Relaxed structures: R-3m KYS2(10-14) on F-43m ZnSe(110)

2 cells of KYS2(10-14) on 3 of ZnSe(110), with [1-210] along [1-10]; the film is strained by −0.9% and −1.9% in the plane and +0.8% along its normal. The learned potential PET-MAD placed the film on the substrate, for up to three pairs of terminations. DFT then relaxed up to 6 Å on each side of the interface, with the rest of the substrate held and the rest of the film rigid, and the same atoms of each slab alone.

The interface (14 K, 28 S, 30 Se, 14 Y and 30 Zn atoms), relaxed in r2SCAN+rVV10:
116
Lattice="3.9914 0 0 0 16.9341 0 0 0 53.76" pbc="T T F"
Se 3.988 4.356 7.45
Se 3.988 10.001 7.45
Se 3.988 15.646 7.45
Zn 1.991 3.236 8.083
Zn 1.991 8.88 8.083
Zn 1.991 14.525 8.083
Zn 0.001 5.633 9.519
Zn 0.001 11.277 9.519
Zn 0.001 16.922 9.519
Se 1.995 1.408 9.62
Se 1.995 7.052 9.62
Se 1.995 12.697 9.62
Zn 1.997 2.833 11.619
Se 0.001 4.252 11.575
Zn 1.997 8.478 11.619
Se 0.001 9.897 11.575
Zn 1.997 14.122 11.619
Se 0.001 15.541 11.575
Zn 0 0 13.588
Se 1.996 1.411 13.588
Zn 0 5.645 13.588
Se 1.996 7.056 13.588
Zn 0 11.289 13.588
Se 1.996 12.701 13.588
Zn 1.996 2.822 15.584
Se 0 4.234 15.584
Zn 1.996 8.467 15.584
Se 0 9.878 15.584
Zn 1.996 14.112 15.584
Se 0 15.523 15.584
Zn 0 0 17.58
Se 1.996 1.411 17.58
Zn 0 5.645 17.58
Se 1.996 7.056 17.58
Zn 0 11.289 17.58
Se 1.996 12.701 17.58
Zn 1.996 2.822 19.575
Se 0 4.234 19.575
Zn 1.996 8.467 19.575
Se 0 9.878 19.575
Zn 1.996 14.112 19.575
Se 0 15.523 19.575
Se 1.996 6.925 21.507
Zn 0.001 11.372 21.452
Se 1.997 12.714 21.51
Zn 0.002 0.055 21.586
Se 1.997 1.501 21.658
Zn 0 5.504 21.723
Zn 1.997 8.5 23.306
Se 0.001 9.851 23.313
Zn 1.998 14.113 23.503
Se 0.002 15.468 23.506
Zn 2 2.806 23.793
Se 0.004 4.312 23.948
Zn 0.002 11.512 24.98
Se 2 7.53 25.471
Se 1.998 12.671 25.453
Se 1.999 1.151 25.628
Zn 0.004 16.625 25.656
Zn 0.004 6.225 25.764
S 0.004 15.312 27.648
K 2.001 3.921 27.675
S 0.005 6.266 28.16
Y 2 0.114 28.395
Y 2 8.213 28.361
S 0.005 10.084 28.48
K 2.001 12.689 28.454
S 0.005 1.892 28.728
S 2.001 8.227 31.085
S 2.001 16.701 31.09
K 0.006 5.798 31.263
Y 0.006 10.096 31.287
K 0.006 14.384 31.338
Y 0.006 1.696 31.374
S 2.001 11.978 31.493
S 2.001 3.514 31.571
S 0.007 1.608 34.09
S 0.007 10.075 34.09
Y 2.001 3.474 34.285
K 2.002 7.708 34.285
Y 2.001 11.941 34.285
K 2.002 16.175 34.285
S 0.005 5.342 34.483
S 0.005 13.809 34.483
S 2.002 3.451 37.051
S 2.002 11.918 37.051
K 0.006 1.083 37.246
Y 0.006 5.317 37.246
K 0.006 9.55 37.246
Y 0.006 13.784 37.246
S 2.001 7.184 37.444
S 2.001 15.651 37.444
S 0.007 5.293 40.012
S 0.007 13.761 40.012
K 2.002 2.926 40.207
Y 2.001 7.159 40.207
K 2.002 11.393 40.207
Y 2.001 15.626 40.207
S 0.005 0.56 40.405
S 0.005 9.027 40.405
S 2.002 7.141 42.986
S 2.002 15.608 42.986
Y 0.005 0.512 43.178
K 0.008 4.806 43.18
Y 0.005 8.979 43.178
K 0.008 13.273 43.18
S 2.001 2.416 43.262
S 2.001 10.883 43.262
S 0.008 0.609 45.934
Y 2.001 2.518 45.91
S 0.008 9.076 45.934
Y 2.001 10.985 45.91
S 0.007 4.248 46.309
K 2.006 6.664 46.316
S 0.007 12.715 46.309
K 2.006 15.131 46.316

The strained slab of R-3m KYS2(10-14) alone (14 K, 28 S and 14 Y atoms), relaxed in r2SCAN+rVV10:
56
Lattice="3.9914 0 0 0 16.9341 0 0 0 32" pbc="T T F"
K 2.005 3.977 6.928
S 0.008 6.402 6.932
K 2.005 12.444 6.93
S 0.009 14.869 6.931
S 0.008 1.567 7.312
Y 2.004 8.134 7.338
S 0.008 10.033 7.312
Y 2.004 16.601 7.338
S 2.004 8.227 9.979
S 2.004 16.694 9.979
Y 0.008 1.662 10.073
K 0.009 5.836 10.073
Y 0.008 10.129 10.073
K 0.008 14.303 10.072
S 2.004 3.498 10.257
S 2.004 11.965 10.256
S 0.008 1.611 12.844
S 0.008 10.078 12.844
Y 2.003 3.477 13.038
K 2.003 7.711 13.039
Y 2.003 11.944 13.038
K 2.003 16.178 13.039
S 0.007 5.345 13.236
S 0.007 13.812 13.236
S 2.004 3.454 15.805
S 2.004 11.921 15.805
K 0.008 1.086 16
Y 0.007 5.319 15.999
K 0.008 9.553 16
Y 0.007 13.787 15.999
S 2.002 7.187 16.198
S 2.002 15.654 16.198
S 0.008 5.296 18.766
S 0.008 13.763 18.766
K 2.003 2.929 18.961
Y 2.003 7.162 18.961
K 2.003 11.396 18.961
Y 2.003 15.629 18.961
S 0.007 0.562 19.159
S 0.007 9.03 19.159
S 2.004 7.143 21.739
S 2.004 15.611 21.739
Y 0.007 0.514 21.932
K 0.01 4.809 21.934
Y 0.007 8.982 21.932
K 0.01 13.276 21.934
S 2.002 2.419 22.016
S 2.002 10.886 22.016
S 0.01 0.612 24.687
Y 2.003 2.521 24.664
S 0.01 9.079 24.687
Y 2.003 10.988 24.664
S 0.009 4.251 25.062
K 2.008 6.667 25.07
S 0.009 12.718 25.062
K 2.008 15.134 25.07
